Relaxed structures from a DFT study of these cases:
- the reaction O-H* + Hf(NEtMe)4 → O-Hf(NEtMe)3* + HNEtMe (with further changes of bonds; Hf(NEtMe)4 = tetrakis(ethylmethylamido)hafnium) on amorphous SiO2 with 4.1 OH per nm²
- tetrakis(ethylmethylamido)hafnium adsorbed on amorphous SiO2 with 4.1 OH per nm²

They can include metastable forms and reference structures, such as a clean host or a free molecule. Learned potentials proposed many of the starting structures, and made any amorphous part.

A slab (C12H44HfN4O60Si29), relaxed in r2SCAN+rVV10 with the first 34 atoms held:
150
Lattice="12.0481 0 0 -0.1842 12.0409 0 0 0 32.5" pbc="T T F"
H 6.495 8.504 6
H 1.397 2.37 6.221
H 5.891 4.253 6.189
H 11.44 11.547 6.236
O 0.269 11.59 6.618
O 0.771 2.226 6.933
O 8.161 3.645 7.092
H 10.634 4.226 7.212
Si 6.606 3.958 7.436
Si 6.571 8.685 7.449
Si 0.771 0.764 7.654
O 7.192 10.182 7.744
H 2.94 4.14 7.884
Si 9.444 3.98 8.027
O 5.941 2.668 8.148
O 7.549 7.546 8.092
O 5.076 8.57 8.086
O 2.237 0.405 8.21
O 6.488 5.182 8.481
O 9.145 0.083 8.704
O 11.695 0.874 8.784
O 9.067 5.368 8.81
O 3.884 10.753 8.875
O 9.703 2.679 8.951
Si 7.654 6.183 8.968
Si 7.948 10.878 9
Si 3.326 0.06 9.346
Si 10.2 1.178 9.301
Si 4.285 9.267 9.312
O 8.806 9.659 9.647
O 2.968 8.441 9.835
O 6.863 11.426 10.101
O 5.329 9.28 10.562
O 2.308 11.819 10.685
Si 3.008 4.285 9.328
O 2.981 5.88 9.474
O 4.47 1.164 9.66
Si 5.364 2.515 9.668
O 4.382 3.748 9.988
O 1.801 3.551 10.127
O 7.319 6.418 10.536
Si 2.837 7.023 10.573
O 6.529 2.613 10.806
O 10.345 1.092 10.903
Si 9.198 9.47 11.215
O 1.388 6.821 11.279
O 11.725 3.27 11.545
O 10.68 9.998 11.506
Si 1.293 3.303 11.648
O 4.127 7.023 11.572
O 9 7.957 11.714
Si 7.107 11.486 11.704
O 9.037 3.176 11.774
Si 10.448 2.358 11.921
Si 4.96 8.392 11.906
Si 7.606 2.43 12.008
Si 7.658 7.076 11.966
Si 2.008 0.282 12.142
O 7.96 0.855 12.058
O 8.172 10.352 12.101
O 1.947 1.917 12.22
O 0.335 11.782 12.384
O 6.402 7.982 12.495
O 1.704 4.589 12.58
Si 1.173 6.129 12.737
O 5.861 11.311 12.722
O 3.965 9.25 12.842
Si 11.404 10.59 12.825
O 7.952 6.037 13.162
O 2.773 11.626 13.266
O 10.713 1.835 13.413
O 11.729 6.122 13.376
O 0.2 9.33 13.394
O 7.111 2.764 13.513
O 1.961 7.187 13.707
Si 3.374 10.274 13.945
O 10.325 11.25 13.861
Si 1.162 8.461 14.368
Si 5.965 11.262 14.37
Si 10.314 0.715 14.512
H 8.028 10.387 14.477
Si 8.287 6.411 14.72
O 9.738 7.152 14.749
O 6.238 0.713 14.947
O 8.769 1.041 14.891
Si 7.36 1.874 14.874
Si 11.233 6.565 14.886
O 2.285 9.502 14.879
O 7.149 10.255 14.855
O 4.583 10.66 14.931
H 1.6 4.261 15.035
H 3.278 4.814 15.036
H 7.039 8.248 15.15
O 7.151 7.319 15.402
O 0.172 7.754 15.447
C 2.497 4.364 15.648
O 8.434 5.038 15.589
O 11.288 0.755 15.78
H 2.813 3.356 15.92
H 9.356 4.88 15.867
O 11.189 5.301 15.886
H 3.291 0.585 16.116
H 7.499 3.715 16.056
O 7.155 2.803 16.164
H 11.942 4.996 16.518
H 1.975 6.243 16.539
H 1.673 0.115 16.618
H 11.194 1.34 16.586
C 2.209 5.221 16.864
C 2.658 0.404 16.997
H 4.396 2.467 17.165
H 3.077 10.386 17.248
H 9.205 2.592 17.402
H 3.104 5.309 17.498
N 1.068 4.712 17.646
N 2.516 1.65 17.737
H 10.334 3.932 17.656
C 3.071 11.311 17.823
H -0.082 11.516 18.047
C 3.789 2.283 18.061
C 9.992 2.977 18.06
H 0.332 6.648 18.106
H 4.103 11.523 18.108
N 11.103 2.034 18.179
H 9.83 0.363 18.259
Hf 0.992 2.749 18.426
H 3.623 3.259 18.544
C 0.641 5.728 18.618
H 2.488 11.153 18.733
C 10.647 0.81 18.844
H 4.392 1.69 18.758
H 9.523 3.171 19.036
C 11.579 11.838 19.015
H 11.832 5.376 19.198
H 1.442 5.984 19.324
H 11.217 10.955 19.542
H 0.541 0.21 19.607
H 10.219 1.066 19.826
N 1.251 2.924 20.427
H 3.081 1.956 20.642
H 11.292 3.538 20.598
H 3.557 4.393 20.902
C 2.413 2.586 21.234
C 0.135 3.409 21.22
C 3.186 3.8 21.741
H 0.337 4.376 21.699
H 11.92 2.693 22.012
H 2.093 1.974 22.092
H 4.042 3.49 22.344
H 2.561 4.446 22.359

A slab (C12H44HfN4O60Si29), relaxed in r2SCAN+rVV10 with the first 34 atoms held:
150
Lattice="12.0481 0 0 -0.1842 12.0409 0 0 0 32.5" pbc="T T F"
H 6.495 8.504 6
H 1.397 2.37 6.221
H 5.891 4.253 6.189
H 11.44 11.547 6.236
O 0.269 11.59 6.618
O 0.771 2.226 6.933
O 8.161 3.645 7.092
H 10.634 4.226 7.212
Si 6.606 3.958 7.436
Si 6.571 8.685 7.449
Si 0.771 0.764 7.654
O 7.192 10.182 7.744
H 2.94 4.14 7.884
Si 9.444 3.98 8.027
O 5.941 2.668 8.148
O 7.549 7.546 8.092
O 5.076 8.57 8.086
O 2.237 0.405 8.21
O 6.488 5.182 8.481
O 9.145 0.083 8.704
O 11.695 0.874 8.784
O 9.067 5.368 8.81
O 3.884 10.753 8.875
O 9.703 2.679 8.951
Si 7.654 6.183 8.968
Si 7.948 10.878 9
Si 3.326 0.06 9.346
Si 10.2 1.178 9.301
Si 4.285 9.267 9.312
O 8.806 9.659 9.647
O 2.968 8.441 9.835
O 6.863 11.426 10.101
O 5.329 9.28 10.562
O 2.308 11.819 10.685
Si 2.962 4.303 9.349
O 2.83 5.881 9.599
O 4.458 1.181 9.661
Si 5.34 2.539 9.663
O 4.364 3.782 9.967
O 1.787 3.519 10.152
O 7.309 6.45 10.516
Si 2.812 7.065 10.674
O 6.498 2.65 10.816
O 10.368 1.083 10.891
Si 9.219 9.468 11.216
O 1.442 6.963 11.548
O 10.709 9.978 11.538
O 11.707 3.321 11.585
O 4.153 7.04 11.602
O 9.037 3.199 11.726
Si 1.286 3.334 11.686
O 9.022 7.954 11.703
Si 7.131 11.506 11.7
Si 10.436 2.375 11.858
Si 5.011 8.396 11.911
O 7.969 0.894 12.026
Si 7.603 2.465 11.984
Si 7.69 7.06 11.96
O 8.205 10.379 12.095
Si 2.029 0.276 12.154
O 1.841 1.897 12.229
O 6.444 7.973 12.512
O 0.457 11.591 12.538
O 1.749 4.612 12.613
O 5.911 11.358 12.746
O 4.043 9.305 12.813
Si 1.106 6.118 12.91
Si 11.406 10.477 12.914
O 7.984 5.916 13.041
O 2.966 11.778 13.187
O 10.68 1.759 13.326
O 11.631 5.824 13.368
O 7.174 2.811 13.515
O -0.037 9.157 13.62
Si 3.453 10.382 13.857
O 10.309 11.201 13.899
O 1.65 7.126 14.107
H 11.268 3.037 14.182
H 8.027 10.358 14.421
Si 5.997 11.323 14.395
Si 10.311 0.669 14.473
Si 8.249 6.154 14.648
Si 1.098 8.585 14.647
O 2.263 9.684 14.646
Si 7.42 1.889 14.837
H 2.186 2.795 14.82
O 8.78 1.006 14.859
O 11.555 3.601 14.912
Si 11.229 5.191 14.856
H 3.938 6.647 14.899
O 8.374 7.755 14.899
O 7.192 10.355 14.905
O 4.605 10.734 14.927
O 6.251 0.792 14.963
O 9.644 5.445 15.019
H 7.589 8.292 15.056
H 4.587 8.27 15.199
O 7.055 5.565 15.543
H 10.686 7.837 15.503
O 11.304 0.844 15.727
C 4.353 7.304 15.666
H 1.802 1.388 15.83
H 3.441 2.025 15.801
C 2.387 2.311 15.777
H 7.074 4.624 15.781
H 11.559 1.757 15.925
O 0.042 5.802 16.034
H 5.3 6.858 15.972
O 7.375 2.929 16.082
H 4.613 3.931 16.087
H 10.606 9.447 16.196
C 11.058 8.455 16.311
N 0.488 8.557 16.278
H 0.526 10.665 16.582
N 3.428 7.458 16.776
C 2.03 3.249 16.93
H 0.953 3.442 16.917
N 2.731 4.528 16.898
H 7.378 2.583 16.977
C 4.165 4.328 17.009
Hf 1.723 6.317 17.021
H 2.002 9.808 17.022
C 0.918 9.758 17.064
H 4.669 5.264 17.238
H 10.717 8.017 17.248
H 4.142 9.364 17.319
H 4.395 3.611 17.815
H 6.06 7.812 17.776
C 3.949 8.379 17.779
H 2.252 2.737 17.882
C 5.23 7.92 18.477
H 3.177 8.537 18.539
C 0.461 9.723 18.51
H 11.424 9.772 18.605
H 11.187 6.408 18.669
N 1.211 6.358 18.987
H 5.084 6.96 18.976
H 0.816 8.819 19.007
H 0.875 10.591 19.027
H 5.528 8.653 19.231
H 3.163 5.842 19.478
C 11.902 6.337 19.493
H 11.693 5.399 20.029
C 2.203 5.987 19.985
H 11.686 7.163 20.185
H 1.94 5.01 20.424
H 2.675 7.978 20.706
C 2.38 7.006 21.106
H 1.458 7.14 21.674
H 3.153 6.676 21.803

A slab (C12H44HfN4O60Si29), relaxed in r2SCAN+rVV10 with the first 34 atoms held:
150
Lattice="12.0481 0 0 -0.1842 12.0409 0 0 0 32.5" pbc="T T F"
H 6.495 8.504 6
H 1.397 2.37 6.221
H 5.891 4.253 6.189
H 11.44 11.547 6.236
O 0.269 11.59 6.618
O 0.771 2.226 6.933
O 8.161 3.645 7.092
H 10.634 4.226 7.212
Si 6.606 3.958 7.436
Si 6.571 8.685 7.449
Si 0.771 0.764 7.654
O 7.192 10.182 7.744
H 2.94 4.14 7.884
Si 9.444 3.98 8.027
O 5.941 2.668 8.148
O 7.549 7.546 8.092
O 5.076 8.57 8.086
O 2.237 0.405 8.21
O 6.488 5.182 8.481
O 9.145 0.083 8.704
O 11.695 0.874 8.784
O 9.067 5.368 8.81
O 3.884 10.753 8.875
O 9.703 2.679 8.951
Si 7.654 6.183 8.968
Si 7.948 10.878 9
Si 3.326 0.06 9.346
Si 10.2 1.178 9.301
Si 4.285 9.267 9.312
O 8.806 9.659 9.647
O 2.968 8.441 9.835
O 6.863 11.426 10.101
O 5.329 9.28 10.562
O 2.308 11.819 10.685
Si 3.015 4.296 9.325
O 3.016 5.89 9.464
O 4.47 1.163 9.66
Si 5.362 2.514 9.667
O 4.379 3.744 9.993
O 1.798 3.583 10.125
O 7.319 6.411 10.537
Si 2.846 7.022 10.573
O 6.522 2.617 10.809
O 10.348 1.093 10.901
Si 9.188 9.47 11.219
O 1.397 6.798 11.264
O 11.714 3.282 11.517
O 10.667 10.005 11.518
Si 1.278 3.316 11.636
O 4.128 7.033 11.582
O 8.999 7.955 11.703
Si 7.106 11.494 11.706
O 9.034 3.187 11.758
Si 10.443 2.372 11.899
Si 4.968 8.397 11.912
O 7.979 0.86 12.027
Si 7.611 2.43 11.997
Si 7.664 7.069 11.969
Si 1.998 0.284 12.134
O 8.161 10.351 12.109
O 1.93 1.92 12.197
O 0.324 11.787 12.369
O 6.409 7.98 12.495
O 1.67 4.58 12.603
Si 1.154 6.131 12.731
O 5.867 11.363 12.743
Si 11.425 10.574 12.823
O 3.996 9.268 12.862
O 7.961 6.038 13.168
O 11.709 6.173 13.332
O 2.751 11.627 13.268
O 10.717 1.84 13.391
O 0.237 9.323 13.368
O 7.131 2.752 13.507
H 3.534 3.565 13.554
H 5.606 4.89 13.661
O 1.977 7.174 13.693
O 10.385 11.232 13.908
Si 3.366 10.281 13.955
H 4.256 5.827 14.31
Si 1.166 8.438 14.363
Si 5.947 11.307 14.394
Si 10.313 0.708 14.468
C 4.043 3.692 14.512
C 4.884 4.949 14.474
H 8 10.416 14.546
H 4.676 2.804 14.645
H 1.319 2.851 14.704
Si 8.326 6.44 14.722
O 9.745 7.235 14.701
O 8.76 0.969 14.82
Si 7.399 1.88 14.877
Si 11.209 6.532 14.882
O 2.292 9.482 14.88
O 7.108 10.274 14.883
O 4.554 10.721 14.947
O 6.241 0.753 14.993
H 7.064 8.269 15.133
H 2.523 1.678 15.302
H 5.434 5.088 15.407
O 7.164 7.341 15.392
O 0.184 7.732 15.436
C 2.063 2.659 15.485
N 3.059 3.717 15.585
O 8.535 5.095 15.614
O 11.251 0.862 15.785
H 9.518 4.993 15.821
O 11.153 5.275 15.833
H 7.702 3.737 16.024
H 11.216 1.732 16.191
O 7.329 2.832 16.158
H 4.415 7.495 16.165
H 2.764 6.909 16.338
H 1.503 2.557 16.433
C 3.675 7.167 16.906
H 0.159 5.089 16.983
H 3.998 1.532 17.211
Hf 2.871 4.497 17.403
H 6.141 6.604 17.503
H 3.412 8.022 17.543
N 4.146 6.01 17.655
H 0.783 7.121 17.734
N 0.72 5.043 17.901
H 0.164 3.025 18.205
C 4.031 1.703 18.287
C 5.463 6.176 18.251
H 5.849 5.183 18.495
C 0.49 6.393 18.49
H 5.08 1.612 18.59
N 3.483 3.009 18.6
H 11.458 6.514 18.634
C 0.037 3.995 18.689
H 3.463 0.903 18.784
H 11.015 4.213 18.756
H 5.081 8.052 19.284
C 5.456 7.05 19.501
H 2.318 6.58 19.637
H 0.451 3.921 19.694
C 1.236 6.645 19.786
H 6.467 7.156 19.899
C 3.362 3.285 20.025
H 2.901 4.279 20.148
H 1.013 7.651 20.142
H 4.827 6.611 20.28
H 5.391 3.967 20.359
H 2.661 2.57 20.488
H 0.948 5.949 20.576
H 5.125 2.276 20.797
C 4.676 3.27 20.799
H 4.507 3.557 21.839

A slab (C12H44HfN4O60Si29), relaxed in r2SCAN+rVV10 with the first 34 atoms held:
150
Lattice="12.0481 0 0 -0.1842 12.0409 0 0 0 32.5" pbc="T T F"
H 6.495 8.504 6
H 1.397 2.37 6.221
H 5.891 4.253 6.189
H 11.44 11.547 6.236
O 0.269 11.59 6.618
O 0.771 2.226 6.933
O 8.161 3.645 7.092
H 10.634 4.226 7.212
Si 6.606 3.958 7.436
Si 6.571 8.685 7.449
Si 0.771 0.764 7.654
O 7.192 10.182 7.744
H 2.94 4.14 7.884
Si 9.444 3.98 8.027
O 5.941 2.668 8.148
O 7.549 7.546 8.092
O 5.076 8.57 8.086
O 2.237 0.405 8.21
O 6.488 5.182 8.481
O 9.145 0.083 8.704
O 11.695 0.874 8.784
O 9.067 5.368 8.81
O 3.884 10.753 8.875
O 9.703 2.679 8.951
Si 7.654 6.183 8.968
Si 7.948 10.878 9
Si 3.326 0.06 9.346
Si 10.2 1.178 9.301
Si 4.285 9.267 9.312
O 8.806 9.659 9.647
O 2.968 8.441 9.835
O 6.863 11.426 10.101
O 5.329 9.28 10.562
O 2.308 11.819 10.685
Si 2.961 4.301 9.35
O 2.828 5.879 9.601
O 4.458 1.181 9.66
Si 5.34 2.539 9.663
O 4.364 3.782 9.967
O 1.787 3.513 10.151
O 7.307 6.449 10.516
Si 2.814 7.065 10.674
O 6.497 2.65 10.816
O 10.368 1.083 10.891
Si 9.218 9.466 11.216
O 1.444 6.966 11.549
O 10.709 9.971 11.542
O 11.706 3.322 11.584
O 4.153 7.041 11.602
O 9.036 3.199 11.726
Si 1.285 3.332 11.685
O 9.02 7.952 11.702
Si 7.131 11.506 11.7
Si 10.435 2.375 11.858
Si 5.012 8.398 11.912
O 7.969 0.894 12.024
Si 7.602 2.466 11.984
Si 7.689 7.058 11.96
O 8.204 10.378 12.095
Si 2.026 0.272 12.154
O 1.833 1.893 12.231
O 6.444 7.972 12.513
O 0.461 11.577 12.543
O 1.753 4.611 12.608
O 5.912 11.36 12.749
O 4.046 9.308 12.813
Si 1.108 6.115 12.907
Si 11.403 10.469 12.92
O 7.98 5.913 13.041
O 2.969 11.783 13.185
O 10.68 1.757 13.325
O 11.632 5.819 13.355
O 7.171 2.811 13.515
O -0.052 9.149 13.637
Si 3.453 10.385 13.854
O 10.305 11.199 13.898
O 1.648 7.121 14.109
H 11.283 3.025 14.177
H 8.026 10.367 14.434
Si 5.995 11.326 14.398
Si 10.307 0.667 14.471
Si 8.262 6.147 14.646
O 2.257 9.687 14.633
H 3.94 6.849 14.721
Si 1.098 8.583 14.652
Si 7.419 1.889 14.836
Si 11.237 5.18 14.842
O 8.775 1 14.853
H 2.073 2.53 14.904
O 11.581 3.595 14.9
O 8.398 7.748 14.896
O 7.186 10.355 14.91
O 4.6 10.74 14.929
O 6.247 0.795 14.966
O 9.652 5.423 15.004
H 7.614 8.286 15.059
H 4.688 8.369 15.249
O 7.076 5.563 15.555
C 4.395 7.36 15.571
H 10.691 7.845 15.572
O 11.296 0.843 15.728
H 7.093 4.621 15.788
H 5.314 6.821 15.805
H 11.572 1.753 15.913
H 3.387 1.882 15.894
C 2.332 2.162 15.899
H 4.577 3.771 15.903
O 0.046 5.8 16.016
H 1.761 1.25 16.094
O 7.385 2.928 16.083
N 0.524 8.543 16.293
H 10.649 9.453 16.278
C 11.095 8.456 16.371
N 3.478 7.415 16.696
H 0.615 10.64 16.66
C 4.191 4.257 16.81
N 2.758 4.478 16.771
H 4.724 5.196 16.929
Hf 1.771 6.275 16.946
H 7.397 2.58 16.977
C 2.037 3.224 16.957
H 0.963 3.437 16.966
H 2.081 9.735 17.039
C 0.997 9.709 17.104
H 10.782 8.015 17.316
H 4.187 9.271 17.396
H 4.461 3.603 17.66
H 6.129 7.714 17.663
C 4.014 8.245 17.769
H 2.286 2.808 17.949
C 5.317 7.743 18.391
H 11.252 6.247 18.605
H 3.257 8.329 18.557
C 0.571 9.634 18.558
H 11.541 9.736 18.682
H 5.196 6.737 18.797
N 1.276 6.24 18.917
H 0.888 8.69 19.006
H 1.043 10.451 19.105
H 5.622 8.405 19.204
H 3.24 5.748 19.389
C -0.079 6.182 19.426
H 11.783 5.232 19.95
C 2.278 5.859 19.901
H 11.737 6.993 20.13
H 2.034 4.866 20.313
H 2.717 7.837 20.684
C 2.437 6.848 21.053
H 1.511 6.95 21.621
H 3.213 6.51 21.743

A slab (C12H44HfN4O60Si29), relaxed in r2SCAN+rVV10 with the first 34 atoms held:
150
Lattice="12.0481 0 0 -0.1842 12.0409 0 0 0 32.5" pbc="T T F"
H 6.495 8.504 6
H 1.397 2.37 6.221
H 5.891 4.253 6.189
H 11.44 11.547 6.236
O 0.269 11.59 6.618
O 0.771 2.226 6.933
O 8.161 3.645 7.092
H 10.634 4.226 7.212
Si 6.606 3.958 7.436
Si 6.571 8.685 7.449
Si 0.771 0.764 7.654
O 7.192 10.182 7.744
H 2.94 4.14 7.884
Si 9.444 3.98 8.027
O 5.941 2.668 8.148
O 7.549 7.546 8.092
O 5.076 8.57 8.086
O 2.237 0.405 8.21
O 6.488 5.182 8.481
O 9.145 0.083 8.704
O 11.695 0.874 8.784
O 9.067 5.368 8.81
O 3.884 10.753 8.875
O 9.703 2.679 8.951
Si 7.654 6.183 8.968
Si 7.948 10.878 9
Si 3.326 0.06 9.346
Si 10.2 1.178 9.301
Si 4.285 9.267 9.312
O 8.806 9.659 9.647
O 2.968 8.441 9.835
O 6.863 11.426 10.101
O 5.329 9.28 10.562
O 2.308 11.819 10.685
Si 3.013 4.297 9.332
O 3.011 5.893 9.472
O 4.47 1.163 9.659
Si 5.365 2.513 9.666
O 4.382 3.744 9.99
O 1.801 3.603 10.157
O 7.311 6.46 10.519
Si 2.851 7.024 10.581
O 6.533 2.609 10.797
O 10.359 1.109 10.901
Si 9.182 9.469 11.217
O 1.414 6.8 11.303
O 10.658 10.026 11.481
O 11.728 3.296 11.562
O 4.134 7.034 11.589
Si 1.295 3.325 11.674
O 9.009 7.961 11.736
Si 7.102 11.493 11.703
O 9.036 3.174 11.781
Si 10.454 2.373 11.925
Si 4.983 8.394 11.915
O 7.985 0.851 12.028
Si 7.609 2.423 12
Si 7.679 7.054 11.973
Si 1.994 0.3 12.126
O 8.144 10.336 12.114
O 1.955 1.93 12.214
O 0.314 11.817 12.344
O 6.413 7.948 12.525
O 1.713 4.578 12.653
O 5.853 11.348 12.725
Si 1.178 6.12 12.763
Si 11.421 10.597 12.781
O 4.002 9.261 12.87
O 8.011 5.921 13.043
O 0.264 9.341 13.279
O 2.742 11.632 13.251
O 10.749 1.808 13.398
O 11.722 6.137 13.367
O 7.068 2.715 13.494
O 1.956 7.174 13.754
Si 3.354 10.296 13.937
O 10.373 11.211 13.879
Si 1.139 8.479 14.335
H 7.852 10.168 14.286
Si 5.932 11.301 14.374
Si 10.315 0.695 14.469
H 5.521 4.768 14.563
Si 8.469 5.778 14.607
O 8.763 0.972 14.817
H 4.666 3.234 14.8
O 9.164 4.315 14.755
Si 7.394 1.856 14.859
Si 11.262 6.522 14.909
O 9.693 6.858 14.878
H 5.112 8.011 14.925
O 2.262 9.516 14.864
O 7.093 10.279 14.872
O 4.528 10.741 14.939
O 6.221 0.742 14.972
H 3.807 4.761 14.997
C 4.77 4.264 15.17
O 0.076 7.852 15.383
H 8.91 3.866 15.574
O 7.264 6.07 15.592
O 11.263 0.904 15.765
O 11.598 5.331 15.958
H 4.49 6.788 16.016
C 4.846 7.828 15.961
H 2.521 3.191 16.147
O 7.396 2.778 16.168
H 6.783 8.354 16.237
H 0.446 5.26 16.294
H 4.02 8.469 16.255
H 11.308 0.201 16.414
H 6.583 3.365 16.358
N 5.164 4.281 16.584
N 6.019 8.06 16.842
H 4.61 2.327 17.146
C 2.82 3.504 17.148
H 2.498 4.537 17.303
H 5.486 10.043 17.32
C 4.325 3.367 17.373
Hf 6.31 5.844 17.412
H 8.736 7.043 17.642
H 9.895 5.735 17.841
H 3.297 6.501 17.842
C 5.797 9.129 17.837
H 2.282 2.876 17.861
H 7.888 9.641 17.989
C 9.021 6.214 18.303
H 4.545 3.536 18.429
N 7.924 5.275 18.484
H 4.98 8.809 18.484
H 6.909 2.691 18.615
C 7.055 9.368 18.642
H 9.187 3.653 18.866
C 3.606 6.519 18.889
N 5.022 6.238 19.022
H 7.334 8.478 19.209
C 8.322 4.164 19.32
H 9.337 6.657 19.26
H 3.34 7.514 19.289
H 6.902 10.185 19.348
H 2.975 5.792 19.417
C 7.207 3.165 19.551
H 6.336 3.654 19.991
H 7.536 2.38 20.235
H 8.676 4.551 20.292
H 6.541 6.299 20.436
C 5.469 6.507 20.383
H 5.342 7.581 20.621
H 4.782 4.634 21.243
C 4.749 5.703 21.466
H 3.703 5.994 21.565
H 5.228 5.865 22.434

A slab (C12H44HfN4O60Si29), relaxed in r2SCAN+rVV10 with the first 34 atoms held:
150
Lattice="12.0481 0 0 -0.1842 12.0409 0 0 0 32.5" pbc="T T F"
H 6.495 8.504 6
H 1.397 2.37 6.221
H 5.891 4.253 6.189
H 11.44 11.547 6.236
O 0.269 11.59 6.618
O 0.771 2.226 6.933
O 8.161 3.645 7.092
H 10.634 4.226 7.212
Si 6.606 3.958 7.436
Si 6.571 8.685 7.449
Si 0.771 0.764 7.654
O 7.192 10.182 7.744
H 2.94 4.14 7.884
Si 9.444 3.98 8.027
O 5.941 2.668 8.148
O 7.549 7.546 8.092
O 5.076 8.57 8.086
O 2.237 0.405 8.21
O 6.488 5.182 8.481
O 9.145 0.083 8.704
O 11.695 0.874 8.784
O 9.067 5.368 8.81
O 3.884 10.753 8.875
O 9.703 2.679 8.951
Si 7.654 6.183 8.968
Si 7.948 10.878 9
Si 3.326 0.06 9.346
Si 10.2 1.178 9.301
Si 4.285 9.267 9.312
O 8.806 9.659 9.647
O 2.968 8.441 9.835
O 6.863 11.426 10.101
O 5.329 9.28 10.562
O 2.308 11.819 10.685
Si 3.018 4.298 9.327
O 3.026 5.892 9.464
O 4.472 1.161 9.66
Si 5.365 2.512 9.669
O 4.38 3.74 9.994
O 1.797 3.594 10.128
O 7.314 6.414 10.535
Si 2.85 7.022 10.573
O 6.525 2.612 10.813
O 10.348 1.091 10.902
Si 9.187 9.463 11.215
O 1.401 6.803 11.261
O 11.71 3.278 11.517
O 10.67 9.996 11.497
Si 1.274 3.322 11.637
O 4.129 7.035 11.586
O 8.996 7.95 11.703
Si 7.106 11.491 11.706
O 9.038 3.178 11.775
Si 10.447 2.363 11.911
Si 4.967 8.4 11.913
O 7.984 0.853 12.03
Si 7.613 2.423 12.006
Si 7.658 7.067 11.969
Si 1.994 0.289 12.13
O 8.16 10.345 12.109
O 1.931 1.924 12.188
O 0.316 11.796 12.357
O 6.409 7.986 12.496
O 1.651 4.587 12.607
Si 1.142 6.14 12.727
O 5.865 11.361 12.74
Si 11.425 10.572 12.799
O 3.992 9.271 12.863
O 7.944 6.03 13.164
O 11.688 6.215 13.304
O 0.253 9.334 13.344
O 2.739 11.628 13.268
O 10.74 1.831 13.401
O 7.13 2.735 13.516
H 3.533 3.542 13.532
H 5.601 4.864 13.717
O 1.968 7.172 13.699
O 10.371 11.214 13.881
Si 3.361 10.284 13.954
H 4.235 5.789 14.352
Si 1.161 8.443 14.354
H 7.962 10.324 14.421
Si 5.948 11.297 14.391
Si 10.323 0.695 14.464
C 4.016 3.649 14.506
C 4.859 4.906 14.513
H 1.275 2.816 14.628
H 4.646 2.759 14.637
Si 8.304 6.428 14.722
O 9.708 7.255 14.686
O 8.778 0.965 14.826
Si 7.412 1.869 14.888
Si 11.18 6.564 14.855
O 2.284 9.488 14.881
O 7.105 10.249 14.86
O 4.548 10.727 14.945
O 6.26 0.734 15.004
H 7.022 8.236 15.148
H 2.457 1.627 15.24
C 2.001 2.611 15.419
O 7.13 7.308 15.401
O 0.152 7.764 15.42
H 5.387 5.026 15.462
N 3.006 3.658 15.553
O 8.536 5.083 15.602
O 11.283 0.882 15.765
H 9.528 4.985 15.79
O 11.127 5.297 15.786
H 7.712 3.722 16.035
O 7.33 2.82 16.166
H 4.284 7.414 16.228
H 11.483 0.087 16.262
H 1.406 2.509 16.344
H 2.638 6.806 16.364
H 0.079 5.011 16.925
C 3.536 7.064 16.951
H 4.032 1.482 17.094
Hf 2.763 4.368 17.389
H 6.012 6.47 17.523
H 3.255 7.905 17.598
N 4.01 5.901 17.689
H 0.734 6.972 17.843
H 11.913 2.916 17.893
N 0.606 4.89 17.859
C 4.023 1.595 18.178
C 5.327 6.068 18.281
H 5.064 1.533 18.512
N 3.403 2.855 18.543
C 11.919 3.798 18.534
C 0.378 6.2 18.527
H 3.477 0.743 18.611
H 5.702 5.077 18.551
H 11.343 6.341 18.619
H 10.88 4.097 18.701
H 4.981 7.979 19.26
H 0.325 3.538 19.49
C 5.332 6.975 19.507
H 2.14 6.27 19.785
C 1.052 6.337 19.879
H 6.342 7.069 19.91
C 3.217 3.038 19.976
H 2.674 3.983 20.138
H 4.687 6.572 20.292
H 0.819 7.313 20.307
H 2.561 2.245 20.372
H 5.164 3.871 20.431
H 0.711 5.579 20.587
H 5.041 2.135 20.738
C 4.503 3.082 20.794
H 4.277 3.275 21.844
